Relaxed structures from a DFT study of Nb on Au's site at the coherent twin boundary on (111) in Au (Fm-3m)

They can include metastable forms and reference structures, such as a clean host or a free molecule. Learned potentials proposed many of the starting structures, and made any amorphous part.

A guest at one site (Au167Nb), relaxed in r2SCAN:
168
Lattice="8.7494 -5.0515 0 0 10.1029 0 0 0 33.4003" pbc="T T T"
Au 4.374 -0.841 2.349
Au 7.291 -0.842 2.349
Au 5.834 1.684 2.349
Au 1.459 4.209 2.349
Au 4.375 4.21 2.349
Au 2.916 6.735 2.349
Au 5.836 -3.37 2.358
Au 1.458 -0.842 2.353
Au 0 1.684 2.353
Au 2.913 1.682 2.358
Au 7.291 4.21 2.353
Au 0 6.739 2.358
Au 2.937 -1.695 4.723
Au 5.837 -1.685 4.736
Au 4.371 0.839 4.736
Au 7.291 0.846 4.736
Au 0 3.391 4.723
Au 2.912 3.366 4.736
Au 5.813 3.356 4.723
Au 1.459 5.898 4.736
Au 4.378 5.891 4.736
Au 7.311 -4.221 4.764
Au 1.438 0.83 4.764
Au 0 8.442 4.764
Au 7.315 -2.554 7.128
Au 4.381 -2.529 7.128
Nb 0 0 7.128
Au 2.881 -0.006 7.128
Au 5.833 0 7.128
Au 1.435 2.498 7.128
Au 4.369 2.522 7.128
Au 7.304 2.56 7.128
Au 5.869 5.045 7.128
Au 0 5.058 7.128
Au 2.916 5.051 7.128
Au 1.446 7.612 7.128
Au 7.311 -4.221 9.492
Au 2.937 -1.695 9.534
Au 5.837 -1.685 9.521
Au 1.438 0.83 9.492
Au 4.371 0.839 9.521
Au 7.291 0.846 9.521
Au 0 3.391 9.534
Au 2.912 3.366 9.521
Au 5.813 3.356 9.534
Au 1.459 5.898 9.521
Au 4.378 5.891 9.521
Au 0 8.442 9.492
Au 5.836 -3.37 11.898
Au 1.458 -0.842 11.903
Au 4.374 -0.841 11.908
Au 7.291 -0.842 11.908
Au 0 1.684 11.903
Au 2.913 1.682 11.898
Au 5.834 1.684 11.908
Au 1.459 4.209 11.908
Au 4.375 4.21 11.908
Au 7.291 4.21 11.903
Au 0 6.739 11.898
Au 2.916 6.735 11.908
Au 4.372 -2.524 14.294
Au 7.29 -2.525 14.285
Au 0 0 14.286
Au 2.918 0.001 14.285
Au 5.833 0 14.289
Au 1.46 2.526 14.285
Au 4.378 2.527 14.294
Au 7.292 2.524 14.285
Au 0 5.048 14.294
Au 2.916 5.051 14.289
Au 5.832 5.053 14.285
Au 1.458 7.576 14.285
Au 7.292 -4.21 16.666
Au 2.913 -1.682 16.672
Au 5.834 -1.685 16.67
Au 1.458 0.842 16.666
Au 4.374 0.842 16.67
Au 7.292 0.843 16.67
Au 0 3.363 16.672
Au 2.916 3.367 16.67
Au 5.837 3.37 16.672
Au 1.458 5.894 16.67
Au 4.376 5.893 16.67
Au 0 8.42 16.666
Au 5.833 -3.368 19.053
Au 1.456 -0.84 19.054
Au 4.375 -0.844 19.051
Au 7.293 -0.841 19.051
Au 0 1.681 19.054
Au 2.916 1.684 19.053
Au 5.832 1.685 19.051
Au 1.457 4.21 19.051
Au 4.375 4.208 19.051
Au 7.294 4.211 19.054
Au 0 6.736 19.053
Au 2.918 6.736 19.051
Au 4.376 -2.527 21.438
Au 7.292 -2.524 21.434
Au 0 0 21.44
Au 2.917 -0.001 21.434
Au 5.833 0 21.431
Au 1.458 2.527 21.434
Au 4.373 2.525 21.438
Au 7.29 2.525 21.434
Au 0 5.053 21.438
Au 2.916 5.051 21.431
Au 5.832 5.05 21.434
Au 1.46 7.577 21.434
Au 7.29 -4.209 23.828
Au 2.916 -1.684 23.828
Au 5.835 -1.682 23.828
Au 1.459 0.842 23.828
Au 4.375 0.839 23.828
Au 7.289 0.843 23.828
Au 0 3.367 23.828
Au 2.914 3.369 23.828
Au 5.833 3.368 23.828
Au 1.461 5.895 23.828
Au 4.375 5.891 23.828
Au 0 8.418 23.828
Au 4.376 -2.527 26.219
Au 7.292 -2.524 26.223
Au 0 0 26.217
Au 2.917 -0.001 26.223
Au 5.833 0 26.226
Au 1.458 2.527 26.223
Au 4.373 2.525 26.219
Au 7.29 2.525 26.223
Au 0 5.053 26.219
Au 2.916 5.051 26.226
Au 5.832 5.05 26.223
Au 1.46 7.577 26.223
Au 5.833 -3.368 28.604
Au 1.456 -0.84 28.603
Au 4.375 -0.844 28.606
Au 7.293 -0.841 28.606
Au 0 1.681 28.603
Au 2.916 1.684 28.604
Au 5.832 1.685 28.606
Au 1.457 4.21 28.606
Au 4.375 4.208 28.606
Au 7.294 4.211 28.603
Au 0 6.736 28.604
Au 2.918 6.736 28.606
Au 7.292 -4.21 30.991
Au 2.913 -1.682 30.985
Au 5.834 -1.685 30.987
Au 1.458 0.842 30.991
Au 4.374 0.842 30.987
Au 7.292 0.843 30.987
Au 0 3.363 30.985
Au 2.916 3.367 30.987
Au 5.837 3.37 30.985
Au 1.458 5.894 30.987
Au 4.376 5.893 30.987
Au 0 8.42 30.991
Au 4.372 -2.524 33.363
Au 7.29 -2.525 33.372
Au 0 0 33.371
Au 2.918 0.001 33.372
Au 5.833 0 33.368
Au 1.46 2.526 33.372
Au 4.378 2.527 33.363
Au 7.292 2.524 33.372
Au 0 5.048 33.363
Au 2.916 5.051 33.368
Au 5.832 5.053 33.372
Au 1.458 7.576 33.372

A guest at one site (Au167Nb), relaxed in r2SCAN:
168
Lattice="8.7494 -5.0515 0 0 10.1029 0 0 0 33.4003" pbc="T T T"
Au 4.4 -0.857 2.335
Au 1.458 4.239 2.335
Au 7.266 4.195 2.335
Au 1.458 -0.821 2.382
Au 7.299 -0.843 2.355
Au 0.018 1.673 2.382
Au 2.898 1.673 2.382
Au 5.828 1.677 2.355
Au 8.746 1.692 2.355
Au 4.366 4.208 2.355
Au 2.919 6.743 2.355
Au 5.838 6.729 2.355
Au 7.328 -4.21 4.735
Au 2.898 -1.652 4.735
Au 5.834 -1.684 4.735
Nb 1.458 0.842 4.732
Au 4.338 0.842 4.735
Au 7.291 0.842 4.735
Au 0.018 3.336 4.735
Au 2.898 3.336 4.735
Au 5.832 3.367 4.735
Au 1.458 5.894 4.735
Au 4.375 5.893 4.735
Au 0.018 8.451 4.735
Au 7.261 -2.508 7.148
Au 0.023 0.014 7.095
Au 2.893 0.014 7.095
Au 5.824 0.008 7.125
Au 8.747 -0.012 7.125
Au 1.458 2.499 7.095
Au 4.405 2.543 7.148
Au 7.302 2.53 7.125
Au 2.919 5.04 7.125
Au 5.842 5.059 7.125
Au 1.458 7.542 7.148
Au 4.364 7.581 7.125
Au 2.92 -1.681 9.521
Au 5.83 -1.682 9.524
Au 1.458 0.842 9.519
Au 4.374 0.838 9.521
Au 7.291 0.842 9.517
Au 0.004 3.369 9.521
Au 2.912 3.369 9.521
Au 5.836 3.37 9.524
Au 8.746 3.371 9.521
Au 1.458 5.889 9.524
Au 4.375 5.893 9.517
Au 7.292 5.889 9.521
Au 5.829 -3.364 11.904
Au 1.458 -0.843 11.901
Au 4.373 -0.841 11.908
Au 7.286 -0.84 11.904
Au -0.001 1.684 11.901
Au 2.917 1.684 11.901
Au 5.837 1.687 11.904
Au 1.458 4.208 11.908
Au 4.38 4.211 11.904
Au 7.293 4.211 11.908
Au 0.001 6.73 11.904
Au 2.915 6.73 11.904
Au 7.291 -2.526 14.283
Au 0.001 0 14.286
Au 2.916 0 14.286
Au 5.831 0.004 14.289
Au 8.747 -0.004 14.289
Au 1.458 2.525 14.286
Au 4.375 2.526 14.283
Au 7.296 2.526 14.289
Au 2.919 5.048 14.289
Au 5.835 5.055 14.289
Au 1.458 7.577 14.283
Au 4.37 7.577 14.289
Au 7.292 -4.209 16.671
Au 2.915 -1.683 16.671
Au 5.833 -1.684 16.665
Au 1.458 0.842 16.667
Au 4.373 0.843 16.671
Au 7.291 0.842 16.671
Au 0 3.366 16.671
Au 2.916 3.366 16.671
Au 5.833 3.368 16.665
Au 1.458 5.893 16.665
Au 4.375 5.893 16.671
Au 0.001 8.42 16.671
Au 5.833 -3.366 19.052
Au 1.458 -0.84 19.055
Au 4.375 -0.842 19.052
Au 7.29 -0.843 19.052
Au 0.002 1.683 19.055
Au 2.915 1.683 19.055
Au 5.833 1.685 19.052
Au 1.458 4.21 19.052
Au 4.376 4.209 19.052
Au 7.29 4.209 19.052
Au 0.001 6.735 19.052
Au 2.915 6.735 19.052
Au 7.292 -2.526 21.435
Au 2.918 -0.001 21.436
Au 5.833 0.002 21.435
Au 8.748 0 21.435
Au 1.458 2.528 21.436
Au 4.374 2.525 21.435
Au 7.292 2.524 21.435
Au 2.918 5.051 21.435
Au 5.832 5.053 21.435
Au 8.748 5.051 21.436
Au 1.458 7.578 21.435
Au 4.374 7.576 21.435
Au 2.918 -1.684 23.83
Au 5.834 -1.684 23.825
Au 1.458 0.842 23.823
Au 4.376 0.841 23.83
Au 7.291 0.842 23.834
Au 0 3.369 23.83
Au 2.916 3.369 23.83
Au 5.832 3.367 23.825
Au 8.748 3.367 23.83
Au 1.458 5.895 23.825
Au 4.375 5.893 23.834
Au 7.29 5.893 23.83
Au 4.376 -2.525 26.223
Au 7.292 -2.526 26.222
Au 0.002 0.001 26.221
Au 2.914 0.001 26.221
Au 5.833 -0.002 26.223
Au 1.458 2.523 26.221
Au 4.374 2.525 26.222
Au 7.29 2.527 26.223
Au 5.833 5.05 26.223
Au 0.002 5.052 26.223
Au 2.915 5.052 26.223
Au 1.458 7.578 26.222
Au 5.834 -3.369 28.604
Au 1.458 -0.841 28.609
Au 4.371 -0.84 28.603
Au 7.293 -0.843 28.604
Au 0.001 1.684 28.609
Au 2.916 1.684 28.609
Au 5.831 1.683 28.604
Au 1.458 4.206 28.603
Au 4.373 4.209 28.604
Au 7.294 4.211 28.603
Au 0 6.737 28.604
Au 2.917 6.737 28.604
Au 7.291 -4.208 30.992
Au 5.831 -1.682 30.98
Au 8.748 -1.684 30.992
Au 1.458 0.842 30.991
Au 4.375 0.843 30.992
Au 7.291 0.842 30.982
Au 2.917 3.367 30.992
Au 5.835 3.369 30.98
Au 1.458 5.891 30.98
Au 4.375 5.893 30.982
Au 0.001 8.418 30.992
Au 2.916 8.418 30.992
Au 7.293 -2.527 33.377
Au 0 0 33.375
Au 2.916 0 33.375
Au 5.835 0.001 33.364
Au 8.748 0.001 33.364
Au 1.458 2.525 33.375
Au 4.373 2.525 33.377
Au 7.291 2.523 33.364
Au 2.918 5.053 33.364
Au 5.831 5.052 33.364
Au 1.458 7.58 33.377
Au 4.375 7.575 33.364

A guest at one site (Au167Nb), relaxed in r2SCAN:
168
Lattice="8.7494 -5.0515 0 0 10.1029 0 0 0 33.4003" pbc="T T T"
Au 2.916 0.021 0.001
Au 1.476 2.515 0.001
Au 4.357 2.515 0.001
Au 5.833 -3.368 2.352
Au 1.476 -0.811 2.352
Au 4.357 -0.811 2.352
Au 7.291 -0.842 2.352
Au 0.036 1.684 2.352
Nb 2.916 1.684 2.352
Au 5.797 1.684 2.352
Au 1.476 4.179 2.352
Au 4.357 4.179 2.352
Au 7.291 4.21 2.352
Au 0 6.735 2.352
Au 2.916 6.735 2.352
Au 7.296 -4.203 4.731
Au 5.825 -1.683 4.731
Au 7.286 0.849 4.731
Au 1.476 0.852 4.702
Au 4.357 0.852 4.702
Au 2.916 3.347 4.702
Au 1.455 5.886 4.731
Au 4.378 5.886 4.731
Au 0.008 8.42 4.731
Au 8.724 -1.669 4.752
Au 5.859 3.382 4.752
Au 2.916 8.389 4.752
Au 7.289 -2.525 7.134
Au 0.003 0.002 7.119
Au 2.916 0.002 7.121
Au 5.83 0.002 7.119
Au 8.748 0.001 7.134
Au 1.46 2.525 7.121
Au 4.373 2.525 7.121
Au 7.293 2.526 7.134
Au 2.916 5.048 7.119
Au 5.834 5.053 7.134
Au 1.458 7.575 7.134
Au 4.375 7.575 7.134
Au 2.916 -1.684 9.522
Au 5.835 -1.685 9.524
Au 1.458 0.842 9.516
Au 4.375 0.842 9.516
Au 7.293 0.841 9.524
Au -0.001 3.368 9.522
Au 2.916 3.368 9.516
Au 5.833 3.368 9.522
Au 8.747 3.366 9.524
Au 1.458 5.896 9.524
Au 4.375 5.896 9.524
Au 7.289 5.892 9.524
Au 5.833 -3.368 11.913
Au 1.459 -0.842 11.9
Au 4.374 -0.842 11.9
Au 7.291 -0.842 11.905
Au 0 1.684 11.9
Au 2.916 1.684 11.899
Au 5.833 1.684 11.9
Au 1.458 4.209 11.9
Au 4.375 4.209 11.9
Au 7.292 4.21 11.905
Au 0 6.735 11.913
Au 2.916 6.735 11.905
Au 4.373 -2.523 14.288
Au 7.294 -2.526 14.288
Au 0.001 0.001 14.286
Au 2.916 0.001 14.286
Au 5.832 0.001 14.286
Au 1.459 2.525 14.286
Au 4.373 2.525 14.286
Au 7.288 2.526 14.288
Au 0.001 5.049 14.288
Au 5.832 5.049 14.288
Au 2.916 5.05 14.286
Au 1.46 7.58 14.288
Au 7.292 -4.21 16.668
Au 5.833 -1.683 16.668
Au 8.748 -1.683 16.672
Au 1.459 0.842 16.67
Au 4.374 0.842 16.67
Au 7.291 0.842 16.668
Au 2.916 3.367 16.67
Au 5.834 3.368 16.672
Au 1.459 5.893 16.668
Au 4.374 5.893 16.668
Au 0 8.42 16.668
Au 2.916 8.418 16.672
Au 5.833 -3.368 19.052
Au 1.457 -0.842 19.053
Au 4.376 -0.842 19.053
Au 7.292 -0.842 19.053
Au -0.001 1.683 19.053
Au 2.916 1.684 19.052
Au 5.834 1.683 19.053
Au 1.459 4.21 19.053
Au 4.374 4.21 19.053
Au 7.291 4.209 19.053
Au 0 6.735 19.052
Au 2.916 6.736 19.053
Au 4.375 -2.525 21.436
Au 7.291 -2.526 21.436
Au -0.001 0 21.435
Au 2.916 0.001 21.433
Au 5.834 0 21.435
Au 1.459 2.525 21.433
Au 4.374 2.525 21.433
Au 7.291 2.525 21.436
Au 0 5.051 21.436
Au 2.916 5.052 21.435
Au 5.833 5.051 21.436
Au 1.458 7.578 21.436
Au 2.916 -1.683 23.83
Au 5.834 -1.683 23.83
Au 1.461 0.843 23.828
Au 4.372 0.843 23.828
Au 7.291 0.84 23.83
Au 0 3.367 23.83
Au 2.916 3.365 23.828
Au 5.832 3.367 23.83
Au 8.748 3.369 23.83
Au 1.46 5.894 23.83
Au 4.373 5.894 23.83
Au 7.292 5.892 23.83
Au 4.375 -2.524 26.222
Au 7.293 -2.527 26.222
Au 0.003 0.002 26.222
Au 2.916 0.001 26.227
Au 5.83 0.002 26.222
Au 1.459 2.525 26.227
Au 4.374 2.525 26.227
Au 7.29 2.525 26.222
Au 2.916 5.048 26.222
Au 0.002 5.051 26.222
Au 5.831 5.051 26.222
Au 1.458 7.579 26.222
Au 5.833 -3.368 28.6
Au 1.459 -0.842 28.61
Au 4.374 -0.842 28.61
Au 7.289 -0.841 28.598
Au 0 1.685 28.61
Au 2.916 1.684 28.609
Au 5.833 1.685 28.61
Au 1.457 4.209 28.61
Au 4.375 4.209 28.61
Au 7.294 4.211 28.598
Au 0 6.735 28.6
Au 2.916 6.732 28.598
Au 7.289 -4.209 30.982
Au 2.916 -1.681 30.995
Au 5.834 -1.686 30.982
Au 1.459 0.842 30.994
Au 4.374 0.842 30.994
Au 7.293 0.843 30.982
Au 0.002 3.366 30.995
Au 2.916 3.367 30.994
Au 5.831 3.366 30.995
Au 1.457 5.895 30.982
Au 4.376 5.895 30.982
Au -0.001 8.417 30.982
Au 4.378 -2.518 33.373
Au 7.296 -2.532 33.373
Au 5.859 -0.015 33.352
Au 7.286 2.519 33.373
Au 8.723 5.036 33.352
Au 0.008 5.05 33.373
Au 2.916 5.082 33.352
Au 5.824 5.05 33.373
Au 1.455 7.585 33.373

A guest at one site (Au167Nb), relaxed in r2SCAN:
168
Lattice="8.7494 -5.0515 0 0 10.1029 0 0 0 33.4003" pbc="T T T"
Au 1.44 -0.832 2.32
Au 4.37 -0.835 2.349
Au 7.288 -0.85 2.349
Au 0 1.663 2.32
Au 5.841 1.685 2.349
Au 1.461 4.202 2.349
Au 4.38 4.216 2.349
Au 7.309 4.22 2.32
Au 2.908 6.736 2.349
Au 5.807 -3.353 2.369
Au 2.942 1.699 2.369
Au 0 6.705 2.369
Au 7.292 -4.21 4.727
Au 2.914 -1.682 4.726
Au 5.833 -1.681 4.74
Au 1.458 0.842 4.727
Au 4.377 0.841 4.74
Au 7.289 0.84 4.74
Au 0 3.365 4.726
Au 2.917 3.37 4.74
Au 5.835 3.369 4.726
Au 1.46 5.892 4.74
Au 4.372 5.892 4.74
Au 0 8.42 4.727
Au 4.379 -2.528 7.134
Au 7.293 -2.525 7.122
Au 0 0 7.123
Au 2.916 -0.002 7.122
Au 5.833 0 7.134
Au 1.456 2.527 7.122
Au 4.37 2.523 7.134
Au 7.289 2.527 7.122
Au 5.833 5.049 7.122
Au 0 5.056 7.134
Au 2.916 5.051 7.134
Au 1.46 7.578 7.122
Au 7.292 -4.21 9.517
Au 2.916 -1.684 9.517
Au 5.836 -1.685 9.524
Au 1.457 0.841 9.517
Au 4.372 0.84 9.524
Au 7.29 0.845 9.524
Au 0 3.368 9.517
Au 2.913 3.367 9.524
Au 5.833 3.368 9.517
Au 1.459 5.897 9.524
Au 4.377 5.891 9.524
Au 0 8.42 9.517
Au 5.834 -3.368 11.904
Au 1.457 -0.841 11.903
Au 4.373 -0.844 11.904
Au 7.294 -0.842 11.904
Au 0 1.682 11.903
Au 2.916 1.683 11.904
Au 5.831 1.686 11.904
Au 1.455 4.21 11.904
Au 4.376 4.207 11.904
Au 7.293 4.21 11.903
Au 0 6.736 11.904
Au 2.918 6.738 11.904
Au 4.375 -2.526 14.292
Au 7.291 -2.525 14.286
Au 0 0 14.289
Au 2.917 0 14.286
Au 5.833 0 14.281
Au 1.458 2.526 14.286
Au 4.374 2.525 14.292
Au 7.291 2.525 14.286
Au 0 5.052 14.292
Au 2.916 5.051 14.281
Au 5.832 5.051 14.286
Au 1.459 7.577 14.286
Au 7.291 -4.209 16.669
Au 2.915 -1.683 16.67
Au 5.835 -1.682 16.67
Au 1.459 0.842 16.669
Au 4.375 0.84 16.67
Au 7.289 0.843 16.67
Au 0 3.366 16.67
Au 2.915 3.369 16.67
Au 5.834 3.368 16.67
Au 1.461 5.894 16.67
Au 4.374 5.891 16.67
Au 0 8.419 16.669
Au 5.83 -3.366 19.051
Au 1.457 -0.841 19.053
Au 4.374 -0.842 19.054
Au 7.292 -0.842 19.054
Au 0 1.682 19.053
Au 2.919 1.685 19.051
Au 5.833 1.685 19.054
Au 1.457 4.209 19.054
Au 4.375 4.209 19.054
Au 7.293 4.21 19.053
Au 0 6.732 19.051
Au 2.917 6.736 19.054
Au 4.375 -2.526 21.438
Au 7.291 -2.527 21.434
Au 0 0 21.439
Au 2.915 0.001 21.434
Au 5.833 0 21.435
Au 1.458 2.524 21.434
Au 4.375 2.526 21.438
Au 7.293 2.527 21.434
Au 0 5.051 21.438
Au 2.916 5.051 21.435
Au 5.834 5.052 21.434
Au 1.457 7.578 21.434
Au 7.292 -4.21 23.834
Au 2.913 -1.682 23.829
Au 5.833 -1.685 23.828
Au 1.458 0.842 23.834
Au 4.374 0.842 23.828
Au 7.292 0.843 23.828
Au 0 3.364 23.829
Au 2.916 3.367 23.828
Au 5.836 3.369 23.829
Au 1.458 5.894 23.828
Au 4.376 5.894 23.828
Au 0 8.42 23.834
Au 4.372 -2.524 26.216
Au 7.29 -2.526 26.227
Au 0 0 26.227
Au 2.916 0.001 26.227
Au 5.833 0 26.218
Au 1.459 2.525 26.227
Au 4.377 2.527 26.216
Au 7.292 2.525 26.227
Au 0 5.049 26.216
Au 2.916 5.051 26.218
Au 5.833 5.053 26.227
Au 1.457 7.577 26.227
Au 5.835 -3.369 28.612
Au 1.458 -0.842 28.611
Au 4.377 -0.841 28.599
Au 7.289 -0.84 28.599
Au 0 1.683 28.611
Au 2.914 1.682 28.612
Au 5.832 1.682 28.599
Au 1.46 4.211 28.599
Au 4.372 4.21 28.599
Au 7.292 4.21 28.611
Au 0 6.738 28.612
Au 2.917 6.733 28.599
Au 7.309 -4.22 31.019
Au 2.942 -1.699 30.97
Au 5.841 -1.685 30.99
Au 1.44 0.832 31.019
Au 4.369 0.835 30.99
Au 7.288 0.85 30.99
Au 0 3.398 30.97
Au 2.908 3.366 30.99
Au 5.807 3.353 30.97
Au 1.461 5.901 30.99
Au 4.38 5.887 30.99
Au 0 8.44 31.019
Au 7.309 -2.557 33.37
Au 4.375 -2.526 33.37
Nb 0 0 33.37
Au 2.881 0 33.37
Au 5.833 0 33.369
Au 1.44 2.495 33.37
Au 4.375 2.526 33.37
Au 7.309 2.557 33.37
Au 0 5.052 33.37
Au 2.916 5.051 33.369
Au 5.869 5.051 33.37
Au 1.44 7.608 33.37
